Relaxed structures from a DFT study of the Ir2Si-terminated MnP-type IrSi(101) / 4 atomic planes of hcp Ru(0001) / Ir2Si-terminated MnP-type IrSi(101) junction

They can include metastable forms and reference structures, such as a clean host or a free molecule. Learned potentials proposed many of the starting structures, and made any amorphous part.

The stack (72 Ir, 48 Ru and 72 Si atoms), relaxed in r2SCAN under constraints:
192
Lattice="8.2828 0 0 0 9.6296 0 0 0 47" pbc="T T F"
Ir 5.705 0 6.5
Ir 1.583 1.605 6.511
Ir 5.705 3.21 6.5
Ir 1.583 4.815 6.511
Ir 5.705 6.42 6.5
Ir 1.583 8.025 6.511
Si 8.109 0 6.73
Si 8.109 3.21 6.73
Si 8.109 6.42 6.73
Si 3.386 0 7.242
Si 3.386 3.21 7.242
Si 3.386 6.42 7.242
Si 5.291 1.605 8.246
Si 5.291 4.815 8.246
Si 5.291 8.025 8.246
Si 0.567 1.605 8.758
Si 0.567 4.815 8.758
Si 0.567 8.025 8.758
Ir 7.094 0 8.977
Ir 2.971 1.605 8.988
Ir 7.094 3.21 8.977
Ir 2.971 4.815 8.988
Ir 7.094 6.42 8.977
Ir 2.971 8.025 8.988
Ir 1.041 0 10.698
Ir 5.202 1.605 10.709
Ir 1.041 3.21 10.698
Ir 5.202 4.815 10.709
Ir 1.041 6.42 10.698
Ir 5.202 8.025 10.709
Si 3.446 0 10.928
Si 3.446 3.21 10.928
Si 3.446 6.42 10.928
Si 7.005 0 11.439
Si 7.005 3.21 11.439
Si 7.005 6.42 11.439
Si 0.636 1.604 12.388
Si 0.635 4.833 12.434
Si 0.627 8.01 12.476
Si 4.218 4.869 12.94
Si 4.127 1.587 12.99
Si 4.226 7.992 13.024
Ir 2.448 3.302 13.085
Ir 6.645 4.813 13.15
Ir 6.523 1.567 13.178
Ir 2.41 6.444 13.203
Ir 6.601 8.041 13.243
Ir 2.468 9.507 13.232
Ir 0.624 1.782 14.708
Ir 4.727 3.32 14.7
Ir 0.599 4.732 14.908
Ir 4.708 6.353 14.873
Si 7.078 0.037 14.967
Ir 0.568 7.904 15.031
Si 7.06 3.173 15.112
Si 7.13 6.339 15.09
Ir 4.642 9.301 15.296
Si 2.496 3.028 15.449
Si 2.268 0.353 15.614
Si 2.431 6.307 15.752
Si 4.381 4.72 16.711
Ir 8.219 0.24 17.02
Ir 3.631 1.686 17.077
Ir 2.409 8.21 17.137
Si 5.888 0.645 17.233
Ir 6.026 3.12 17.229
Ir 2.127 4.424 17.282
Ir 6.252 6.137 17.295
Si 4.762 7.945 17.254
Si 8.005 4.5 17.366
Si 0.01 7.541 17.445
Si 1.263 2.096 17.679
Ru 6.471 8.587 18.965
Ru 7.837 1.436 19.422
Ru 5.115 1.472 19.446
Ru 3.78 3.795 19.381
Ru 7.87 6.169 19.433
Ru 2.352 6.282 19.44
Ru 2.473 1.334 19.528
Ru 0.932 3.783 19.517
Ru 1.036 8.621 19.473
Ru 3.691 8.584 19.49
Ru 6.501 3.864 19.606
Ru 5.048 6.188 19.559
Ru 2.347 4.595 21.51
Ru 0.952 7.022 21.51
Ru 3.734 7.026 21.539
Ru 6.477 7.052 21.534
Ru 5.154 9.425 21.499
Ru 7.827 9.441 21.478
Ru 0.958 2.185 21.555
Ru 3.736 2.23 21.57
Ru 6.491 2.201 21.554
Ru 5.069 4.625 21.575
Ru 7.904 4.635 21.609
Ru 2.343 9.432 21.586
Ru 5.08 1.362 23.614
Ru 7.883 1.408 23.637
Ru 1.001 3.768 23.644
Ru 6.465 3.824 23.606
Ru 2.352 6.222 23.558
Ru 7.845 6.266 23.627
Ru 0.921 8.618 23.568
Ru 3.772 8.625 23.606
Ru 6.483 8.632 23.628
Ru 2.335 1.427 23.688
Ru 3.683 3.827 23.665
Ru 5.153 6.22 23.655
Ru 6.429 2.24 25.563
Ru 7.826 4.634 25.617
Ru 1.013 7.044 25.646
Ru 3.745 7.039 25.599
Ru 2.322 9.264 25.628
Ru 7.938 9.439 25.634
Ru 3.822 2.2 25.737
Ru 2.265 4.736 25.659
Ru 5.106 4.564 25.763
Ru 4.996 9.511 25.778
Ru 6.484 6.964 25.854
Ru 0.845 2.203 26.053
Ir 2.831 0.838 27.815
Ir 6.787 8.891 27.833
Ir 2.871 3.664 27.859
Ir 6.796 5.177 27.896
Ir 2.681 7.061 27.874
Si 0.441 0.679 28.015
Ir 6.886 2.229 28.04
Si 0.47 3.794 27.964
Si 0.156 7.034 27.986
Si 5.127 7.054 28.211
Si 5.039 0.661 28.568
Si 5.064 3.811 28.771
Si 3.142 5.476 29.522
Si 3.133 8.648 29.509
Si 3.148 2.22 29.735
Si 7.814 8.655 30.046
Si 7.809 5.437 30.075
Si 7.942 2.237 30.203
Ir 1.365 0.548 30.318
Ir 1.379 3.923 30.335
Ir 5.416 5.63 30.344
Ir 1.244 7.039 30.296
Ir 5.414 8.633 30.336
Ir 5.484 2.104 30.467
Ir 7.363 3.889 32.026
Ir 7.4 0.588 32.056
Ir 3.197 2.175 32.099
Ir 3.2 5.519 32.051
Ir 7.369 7.053 32.057
Ir 3.195 8.629 32.054
Si 4.936 3.865 32.223
Si 4.977 0.573 32.294
Si 4.979 7.073 32.285
Si 1.402 0.61 32.794
Si 1.431 3.856 32.777
Si 1.387 7.055 32.772
Si 7.778 2.235 33.792
Si 7.778 5.444 33.792
Si 7.778 8.654 33.792
Si 4.219 2.235 34.304
Si 4.219 5.444 34.304
Si 4.219 8.654 34.304
Ir 5.975 0.63 34.523
Ir 1.814 2.235 34.534
Ir 5.975 3.839 34.523
Ir 1.814 5.444 34.534
Ir 5.975 7.049 34.523
Ir 1.814 8.654 34.534
Ir 3.744 0.63 36.244
Ir 3.744 3.839 36.244
Ir 3.744 7.049 36.244
Ir 7.867 2.235 36.255
Ir 7.867 5.444 36.255
Ir 7.867 8.654 36.255
Si 1.34 0.63 36.474
Si 1.34 3.839 36.474
Si 1.34 7.049 36.474
Si 6.063 0.63 36.985
Si 6.063 3.839 36.985
Si 6.063 7.049 36.985
Si 4.159 2.235 37.99
Si 4.159 5.444 37.99
Si 4.159 8.654 37.99
Si 0.599 2.235 38.501
Si 0.599 5.444 38.501
Si 0.599 8.654 38.501
Ir 2.356 0.63 38.72
Ir 6.478 2.235 38.732
Ir 2.356 3.839 38.72
Ir 6.478 5.444 38.732
Ir 2.356 7.049 38.72
Ir 6.478 8.654 38.732

The stack (73 Ir, 48 Ru and 73 Si atoms), relaxed in r2SCAN under constraints:
194
Lattice="8.2828 0 0 0 9.6296 0 0 0 47" pbc="T T F"
Ir 5.705 0 6.5
Ir 1.583 1.605 6.511
Ir 5.705 3.21 6.5
Ir 1.583 4.815 6.511
Ir 5.705 6.42 6.5
Ir 1.583 8.025 6.511
Si 8.109 0 6.73
Si 8.109 3.21 6.73
Si 8.109 6.42 6.73
Si 3.386 0 7.242
Si 3.386 3.21 7.242
Si 3.386 6.42 7.242
Si 5.291 1.605 8.246
Si 5.291 4.815 8.246
Si 5.291 8.025 8.246
Si 0.567 1.605 8.758
Si 0.567 4.815 8.758
Si 0.567 8.025 8.758
Ir 7.094 0 8.977
Ir 2.971 1.605 8.988
Ir 7.094 3.21 8.977
Ir 2.971 4.815 8.988
Ir 7.094 6.42 8.977
Ir 2.971 8.025 8.988
Ir 1.041 0 10.698
Ir 5.202 1.605 10.709
Ir 1.041 3.21 10.698
Ir 5.202 4.815 10.709
Ir 1.041 6.42 10.698
Ir 5.202 8.025 10.709
Si 3.446 0 10.928
Si 3.446 3.21 10.928
Si 3.446 6.42 10.928
Si 7.005 0 11.439
Si 7.005 3.21 11.439
Si 7.005 6.42 11.439
Si 0.629 1.586 12.437
Si 0.657 4.83 12.453
Si 0.614 8.031 12.46
Si 4.203 1.55 12.939
Si 4.205 8.048 12.948
Si 4.164 4.841 13.006
Ir 2.427 3.155 13.131
Ir 6.626 1.565 13.176
Ir 6.59 4.86 13.205
Ir 2.424 6.493 13.181
Ir 6.595 8.029 13.173
Ir 2.422 9.605 13.18
Ir 4.711 3.082 14.769
Ir 0.589 1.54 14.912
Ir 0.605 4.88 14.897
Ir 4.643 6.6 14.884
Ir 0.469 8.018 14.933
Ir 4.642 9.606 14.901
Si 7.158 3.211 15.035
Si 7.043 0.006 15.186
Si 7.04 6.41 15.153
Si 2.383 3.194 15.494
Si 2.365 6.445 15.707
Si 2.356 9.627 15.726
Si 4.289 4.788 16.469
Si 4.27 1.633 16.67
Si 4.351 8.03 17.003
Si 7.947 1.657 17.218
Ir 6.11 3.212 17.201
Si 7.671 8.004 17.239
Si 7.979 4.775 17.268
Ir 6.019 6.161 17.332
Ir 6.02 0.228 17.402
Ir 2.056 1.821 17.413
Ir 2.094 4.63 17.374
Ir 1.908 8.029 17.353
Ru 0.08 3.175 19.17
Ru 5.71 7.928 19.4
Ru 4.232 0.852 19.475
Ru 3.034 3.161 19.509
Ru 4.331 5.53 19.459
Ru 1.542 0.608 19.589
Ru 7.148 0.788 19.61
Ru 7.049 5.597 19.609
Ru 1.502 5.704 19.575
Ru 0.236 8.015 19.581
Ru 2.974 8.004 19.623
Ru 5.657 3.201 19.676
Ru 4.294 2.345 21.634
Ru 1.568 2.392 21.576
Ru 7.123 2.408 21.604
Ru 0.227 4.746 21.59
Ru 2.916 4.779 21.585
Ru 5.673 4.802 21.62
Ru 4.378 7.171 21.577
Ru 7.069 7.216 21.61
Ru 2.953 9.607 21.609
Ru 5.684 9.585 21.587
Ru 1.581 7.191 21.661
Ru 0.177 9.587 21.659
Ru 4.307 0.741 23.713
Ru 1.571 0.79 23.724
Ru 7.06 0.755 23.663
Ru 0.223 3.207 23.704
Ru 2.942 3.172 23.72
Ru 5.707 3.198 23.669
Ru 1.555 5.531 23.717
Ru 4.304 5.613 23.684
Ru 7.102 5.564 23.674
Ru 0.164 7.997 23.699
Ru 2.969 8.006 23.651
Ru 5.704 8.004 23.696
Ru 7.17 2.331 25.667
Ru 5.704 4.831 25.737
Ru 1.568 7.174 25.666
Ru 0.106 0.007 25.787
Ru 1.52 2.303 25.842
Ru 4.466 2.33 25.755
Ru 2.942 4.786 25.781
Ru 7.074 7.193 25.75
Ru 4.263 7.285 25.818
Ru 2.894 9.559 25.799
Ru 5.698 9.624 25.811
Ru 0.157 4.855 25.867
Si 3.279 3.041 27.607
Si 6.459 3.42 27.642
Si 4.322 5.866 27.695
Si 0.382 6.726 27.657
Si 4.46 8.981 27.855
Ir 7.998 1.563 28.048
Ir 6.931 8.585 28.011
Ir 6.62 5.69 28.201
Ir 2.562 7.657 28.183
Ir 2.476 0.945 28.281
Ir 5.174 1.559 28.439
Ir 2.323 4.92 28.485
Si 0.748 9.048 28.991
Si 1.206 2.95 29.084
Si 7.205 7.414 30.037
Si 6.902 1.35 30.138
Si 7.187 4.492 30.131
Si 3.571 7.571 30.358
Si 3.688 1.251 30.468
Si 3.526 4.567 30.491
Ir 5.419 9.061 30.602
Ir 1.128 1.139 30.709
Ir 5.403 3.102 30.85
Ir 5.362 6.055 30.811
Ir 1.191 7.555 30.822
Ir 1.135 4.55 30.917
Ir 3.072 2.769 32.437
Ir 3.139 9.281 32.395
Ir 7.196 1.122 32.473
Ir 3.102 6.091 32.483
Ir 7.213 7.679 32.502
Si 0.657 2.815 32.637
Ir 7.212 4.495 32.563
Si 0.743 9.217 32.65
Si 0.689 6.08 32.758
Si 5.399 9.24 33.149
Si 5.406 2.848 33.206
Si 5.395 6.062 33.227
Si 3.496 1.238 34.207
Si 3.496 4.448 34.207
Si 3.496 7.658 34.207
Si 8.22 1.238 34.718
Si 8.22 4.448 34.718
Si 8.22 7.658 34.718
Ir 5.815 1.238 34.948
Ir 1.693 2.843 34.937
Ir 5.815 4.448 34.948
Ir 1.693 6.053 34.937
Ir 5.815 7.658 34.948
Ir 1.693 9.262 34.937
Ir 3.585 1.238 36.669
Ir 7.746 2.843 36.658
Ir 3.585 4.448 36.669
Ir 7.746 6.053 36.658
Ir 3.585 7.658 36.669
Ir 7.746 9.262 36.658
Si 5.341 2.843 36.888
Si 5.341 6.053 36.888
Si 5.341 9.262 36.888
Si 1.782 2.843 37.4
Si 1.782 6.053 37.4
Si 1.782 9.262 37.4
Si 8.16 1.238 38.404
Si 8.16 4.448 38.404
Si 8.16 7.658 38.404
Si 4.6 1.238 38.916
Si 4.6 4.448 38.916
Si 4.6 7.658 38.916
Ir 2.196 1.238 39.146
Ir 6.357 2.843 39.135
Ir 2.196 4.448 39.146
Ir 6.357 6.053 39.135
Ir 2.196 7.658 39.146
Ir 6.357 9.262 39.135

The stack (75 Ir, 48 Ru and 75 Si atoms), relaxed in r2SCAN under constraints:
198
Lattice="8.2828 0 0 0 9.6296 0 0 0 47" pbc="T T F"
Ir 3.515 0.529 6.5
Ir 7.676 2.134 6.511
Ir 3.515 3.739 6.5
Ir 7.676 5.344 6.511
Ir 3.515 6.949 6.5
Ir 7.676 8.554 6.511
Si 5.919 0.529 6.73
Si 5.919 3.739 6.73
Si 5.919 6.949 6.73
Si 1.196 0.529 7.242
Si 1.196 3.739 7.242
Si 1.196 6.949 7.242
Si 3.101 2.134 8.246
Si 3.101 5.344 8.246
Si 3.101 8.554 8.246
Si 6.66 2.134 8.758
Si 6.66 5.344 8.758
Si 6.66 8.554 8.758
Ir 4.904 0.529 8.977
Ir 0.782 2.134 8.988
Ir 4.904 3.739 8.977
Ir 0.782 5.344 8.988
Ir 4.904 6.949 8.977
Ir 0.782 8.554 8.988
Ir 7.134 0.529 10.698
Ir 3.012 2.134 10.709
Ir 7.134 3.739 10.698
Ir 3.012 5.344 10.709
Ir 7.134 6.949 10.698
Ir 3.012 8.554 10.709
Si 1.256 0.529 10.928
Si 1.256 3.739 10.928
Si 1.256 6.949 10.928
Si 4.815 0.529 11.439
Si 4.815 3.739 11.439
Si 4.815 6.949 11.439
Si 6.716 5.337 12.42
Si 6.726 2.151 12.467
Si 6.721 8.55 12.455
Si 2.005 5.321 12.889
Si 2.048 2.158 13.029
Si 1.989 8.586 12.99
Ir 0.277 3.738 13.132
Ir 0.234 6.931 13.083
Ir 0.244 0.602 13.213
Ir 4.423 2.119 13.228
Ir 4.414 5.287 13.159
Ir 4.405 8.639 13.208
Ir 2.458 6.877 14.701
Ir 2.51 3.862 14.849
Ir 6.671 5.331 14.835
Ir 6.693 2.375 14.882
Ir 6.716 8.342 14.856
Ir 2.474 0.454 15.001
Si 4.865 6.853 15.073
Si 5.078 0.536 15.209
Si 4.863 3.821 15.304
Si 0.213 6.873 15.494
Si 8.144 0.528 15.599
Si 0.23 3.893 15.596
Si 2.129 2.23 16.589
Si 2.615 8.333 16.652
Ir 3.691 6.326 17.057
Ir 3.927 0.651 17.4
Ir 7.989 5.539 17.383
Ir 8.137 2.571 17.544
Ir 3.845 3.657 17.508
Ir 6.673 9.606 17.533
Ir 1.151 0.161 17.614
Si 5.728 2.301 17.808
Si 5.69 5.353 17.875
Si 4.849 8.098 17.898
Si 1.546 4.307 18.049
Si 8.155 7.757 18.016
Ru 1.283 6.522 19.734
Ru 6.78 6.542 19.8
Ru 4.05 6.575 19.831
Ru 2.665 9.035 19.841
Ru 6.81 1.739 19.875
Ru 1.274 1.797 19.86
Ru 4.02 1.832 19.874
Ru 8.136 4.143 19.886
Ru 5.352 4.15 19.892
Ru 5.383 9.087 19.929
Ru 8.173 9.098 19.924
Ru 2.735 4.163 20.01
Ru 2.659 7.394 21.844
Ru 1.325 0.197 21.931
Ru 4.021 0.211 21.948
Ru 1.241 5.026 21.942
Ru 6.819 4.996 21.939
Ru 5.431 7.415 21.898
Ru 8.191 7.364 21.875
Ru 6.773 0.211 22.003
Ru 2.664 2.547 21.977
Ru 5.433 2.564 21.992
Ru 8.179 2.586 21.96
Ru 4.087 5.035 21.993
Ru 8.196 8.97 23.927
Ru 2.629 4.175 23.968
Ru 1.293 6.629 23.983
Ru 6.8 6.6 24.02
Ru 4.04 6.651 24.003
Ru 2.686 8.972 24.031
Ru 5.391 9 24.037
Ru 1.249 1.799 24.052
Ru 4.064 1.808 24.124
Ru 6.807 1.837 24.108
Ru 5.469 4.161 24.061
Ru 8.188 4.173 24.068
Ru 1.271 0.13 25.979
Ru 6.859 0.099 26.045
Ru 3.951 5.05 25.984
Ru 2.659 2.632 26.065
Ru 1.353 5.021 26.112
Ru 6.901 5.062 26.104
Ru 2.707 7.43 26.114
Ru 5.441 7.397 26.105
Ru 8.187 7.453 26.074
Ru 4.028 0.168 26.157
Ru 8.254 2.646 26.279
Ru 5.344 2.716 26.349
Si 5.259 5.194 27.817
Si 6.746 1.514 27.945
Si 2.112 0.792 28
Si 1.11 6.816 28.067
Si 1.158 3.945 28.191
Ir 5.674 9.031 28.297
Ir 0.11 9.063 28.35
Ir 3.292 2.691 28.565
Ir 7.017 6.701 28.599
Ir 2.984 5.467 28.737
Ir 2.909 8.341 28.736
Ir 6.859 3.844 28.834
Ir 0.5 2.002 29.254
Si 4.164 0.689 29.388
Si 4.738 7.007 29.468
Si 4.743 3.815 29.972
Si 6.69 8.558 30.468
Si 6.621 5.483 30.621
Si 6.785 2.114 30.68
Si 1.9 5.438 30.911
Si 1.923 8.472 30.924
Si 1.849 2.114 31.235
Ir 4.347 8.616 31.244
Ir 0.091 0.252 31.338
Ir 4.302 1.948 31.329
Ir 0.097 3.957 31.322
Ir 4.284 5.63 31.346
Ir 0.095 6.958 31.348
Ir 2.382 0.472 33.008
Ir 6.555 2.098 33.036
Ir 2.411 3.835 32.96
Ir 2.366 6.987 33.011
Ir 6.502 8.576 33.043
Ir 6.509 5.414 33.055
Si 4.798 3.768 33.204
Si 4.767 0.517 33.267
Si 4.764 7.016 33.295
Si 0.037 3.769 33.724
Si 0.077 0.525 33.755
Si 0.066 6.98 33.764
Si 1.965 2.154 34.756
Si 1.965 5.364 34.756
Si 1.965 8.574 34.756
Si 5.524 2.154 35.267
Si 5.524 5.364 35.267
Si 5.524 8.574 35.267
Ir 3.768 0.549 35.486
Ir 7.929 2.154 35.497
Ir 3.768 3.759 35.486
Ir 7.929 5.364 35.497
Ir 3.768 6.969 35.486
Ir 7.929 8.574 35.497
Ir 5.999 0.549 37.207
Ir 1.876 2.154 37.218
Ir 5.999 3.759 37.207
Ir 1.876 5.364 37.218
Ir 5.999 6.969 37.207
Ir 1.876 8.574 37.218
Si 0.12 0.549 37.437
Si 0.12 3.759 37.437
Si 0.12 6.969 37.437
Si 3.68 0.549 37.949
Si 3.68 3.759 37.949
Si 3.68 6.969 37.949
Si 5.584 2.154 38.953
Si 5.584 5.364 38.953
Si 5.584 8.574 38.953
Si 0.861 2.154 39.465
Si 0.861 5.364 39.465
Si 0.861 8.574 39.465
Ir 7.387 0.549 39.684
Ir 3.265 2.154 39.695
Ir 7.387 3.759 39.684
Ir 3.265 5.364 39.695
Ir 7.387 6.969 39.684
Ir 3.265 8.574 39.695

One of the parted halves (36 Ir, 48 Ru and 36 Si atoms), relaxed in r2SCAN with the first 36 atoms held:
120
Lattice="8.2828 0 0 0 9.6296 0 0 0 47" pbc="T T F"
Ir 5.705 0 6.5
Ir 1.583 1.605 6.511
Ir 5.705 3.21 6.5
Ir 1.583 4.815 6.511
Ir 5.705 6.42 6.5
Ir 1.583 8.025 6.511
Si 8.109 0 6.73
Si 8.109 3.21 6.73
Si 8.109 6.42 6.73
Si 3.386 0 7.242
Si 3.386 3.21 7.242
Si 3.386 6.42 7.242
Si 5.291 1.605 8.246
Si 5.291 4.815 8.246
Si 5.291 8.025 8.246
Si 0.567 1.605 8.758
Si 0.567 4.815 8.758
Si 0.567 8.025 8.758
Ir 7.094 0 8.977
Ir 2.971 1.605 8.988
Ir 7.094 3.21 8.977
Ir 2.971 4.815 8.988
Ir 7.094 6.42 8.977
Ir 2.971 8.025 8.988
Ir 1.041 0 10.698
Ir 5.202 1.605 10.709
Ir 1.041 3.21 10.698
Ir 5.202 4.815 10.709
Ir 1.041 6.42 10.698
Ir 5.202 8.025 10.709
Si 3.446 0 10.928
Si 3.446 3.21 10.928
Si 3.446 6.42 10.928
Si 7.005 0 11.439
Si 7.005 3.21 11.439
Si 7.005 6.42 11.439
Si 0.638 1.605 12.392
Si 0.637 4.831 12.436
Si 0.628 8.009 12.473
Si 4.216 4.865 12.937
Si 4.132 1.586 12.988
Si 4.228 7.993 13.023
Ir 2.449 3.294 13.088
Ir 6.645 4.812 13.146
Ir 6.527 1.567 13.18
Ir 2.413 6.445 13.2
Ir 6.604 8.044 13.244
Ir 2.467 9.509 13.228
Ir 0.628 1.79 14.717
Ir 4.726 3.318 14.695
Ir 0.596 4.73 14.904
Ir 4.711 6.347 14.867
Si 7.093 0.033 14.966
Ir 0.578 7.889 15.028
Si 7.058 3.173 15.118
Si 7.13 6.336 15.083
Ir 4.659 9.29 15.287
Si 2.511 3.022 15.467
Si 2.271 0.342 15.598
Si 2.434 6.31 15.745
Si 4.373 4.726 16.711
Ir 8.235 0.219 17.018
Ir 3.64 1.636 17.077
Ir 2.429 8.215 17.131
Si 5.915 0.634 17.23
Ir 6.007 3.118 17.227
Ir 2.117 4.446 17.274
Ir 6.256 6.127 17.288
Si 4.778 7.943 17.253
Si 7.998 4.478 17.383
Si 0.034 7.519 17.443
Si 1.281 2.087 17.657
Ru 6.49 8.565 18.972
Ru 7.863 1.412 19.415
Ru 5.141 1.456 19.435
Ru 3.806 3.766 19.351
Ru 7.892 6.153 19.422
Ru 2.369 6.268 19.443
Ru 2.483 1.32 19.525
Ru 0.955 3.76 19.509
Ru 1.054 8.595 19.464
Ru 3.711 8.557 19.485
Ru 6.525 3.836 19.592
Ru 5.057 6.181 19.551
Ru 0.978 2.166 21.536
Ru 3.768 2.212 21.548
Ru 2.372 4.582 21.516
Ru 5.1 4.606 21.548
Ru 0.973 7.005 21.525
Ru 6.494 7.025 21.523
Ru 5.173 9.413 21.493
Ru 7.857 9.413 21.475
Ru 6.516 2.181 21.558
Ru 7.922 4.619 21.588
Ru 3.73 7.005 21.553
Ru 2.362 9.399 21.575
Ru 2.369 1.395 23.643
Ru 5.131 1.367 23.629
Ru 7.888 1.357 23.633
Ru 0.999 3.783 23.639
Ru 3.741 3.796 23.642
Ru 6.509 3.795 23.636
Ru 2.353 6.184 23.626
Ru 5.127 6.208 23.642
Ru 7.88 6.222 23.64
Ru 0.959 8.607 23.627
Ru 3.77 8.609 23.621
Ru 6.513 8.61 23.613
Ru 0.987 2.194 25.647
Ru 6.513 2.183 25.639
Ru 5.129 4.592 25.649
Ru 7.894 4.594 25.646
Ru 0.982 7.011 25.641
Ru 3.745 7.01 25.635
Ru 2.37 9.409 25.635
Ru 3.745 2.194 25.65
Ru 2.365 4.593 25.656
Ru 6.505 7.024 25.655
Ru 5.129 9.408 25.651
Ru 7.885 9.404 25.651

One of the parted halves (36 Ir and 36 Si atoms), relaxed in r2SCAN with the first 36 atoms held:
72
Lattice="8.2828 0 0 0 9.6296 0 0 0 47" pbc="T T F"
Si 1.794 0.453 33.719
Si 1.794 3.663 33.719
Si 1.794 6.873 33.719
Si 5.353 0.453 34.231
Si 5.353 3.663 34.231
Si 5.353 6.873 34.231
Ir 3.597 2.058 34.45
Ir 3.597 5.268 34.45
Ir 3.597 8.478 34.45
Ir 7.758 0.453 34.461
Ir 7.758 3.663 34.461
Ir 7.758 6.873 34.461
Ir 1.705 0.453 36.182
Ir 5.827 2.058 36.171
Ir 1.705 3.663 36.182
Ir 5.827 5.268 36.171
Ir 1.705 6.873 36.182
Ir 5.827 8.478 36.171
Si 8.232 2.058 36.401
Si 8.232 5.268 36.401
Si 8.232 8.478 36.401
Si 3.508 2.058 36.912
Si 3.508 5.268 36.912
Si 3.508 8.478 36.912
Si 5.413 0.453 37.917
Si 5.413 3.663 37.917
Si 5.413 6.873 37.917
Si 0.69 0.453 38.428
Si 0.69 3.663 38.428
Si 0.69 6.873 38.428
Ir 7.216 2.058 38.648
Ir 7.216 5.268 38.648
Ir 7.216 8.478 38.648
Ir 3.094 0.453 38.659
Ir 3.094 3.663 38.659
Ir 3.094 6.873 38.659
Ir 2.657 0.402 27.908
Ir 6.791 2.05 27.873
Ir 2.611 3.672 27.876
Ir 6.79 5.277 27.872
Ir 2.656 6.923 27.91
Si 0.843 8.478 27.877
Ir 6.753 8.477 27.905
Si 0.905 2.025 27.959
Si 0.899 5.306 27.956
Si 4.448 2.08 28.367
Si 4.451 5.248 28.369
Si 4.45 8.477 28.615
Si 6.413 0.468 29.516
Si 6.438 3.663 29.495
Si 6.414 6.858 29.517
Si 1.692 3.664 30.037
Si 1.718 0.446 30.052
Si 1.718 6.88 30.056
Ir 4.128 0.619 30.294
Ir 8.256 2.033 30.272
Ir 4.136 3.662 30.266
Ir 8.255 5.292 30.273
Ir 4.128 6.706 30.296
Ir 8.249 8.479 30.28
Ir 6.358 0.493 31.988
Ir 2.19 2.065 31.991
Ir 6.371 3.662 31.98
Ir 2.19 5.257 31.991
Ir 6.358 6.833 31.989
Ir 2.227 8.482 31.963
Si 4.597 2.081 32.22
Si 4.598 5.243 32.221
Si 4.629 8.478 32.16
Si 8.173 2.062 32.729
Si 8.173 5.264 32.73
Si 8.147 8.478 32.713
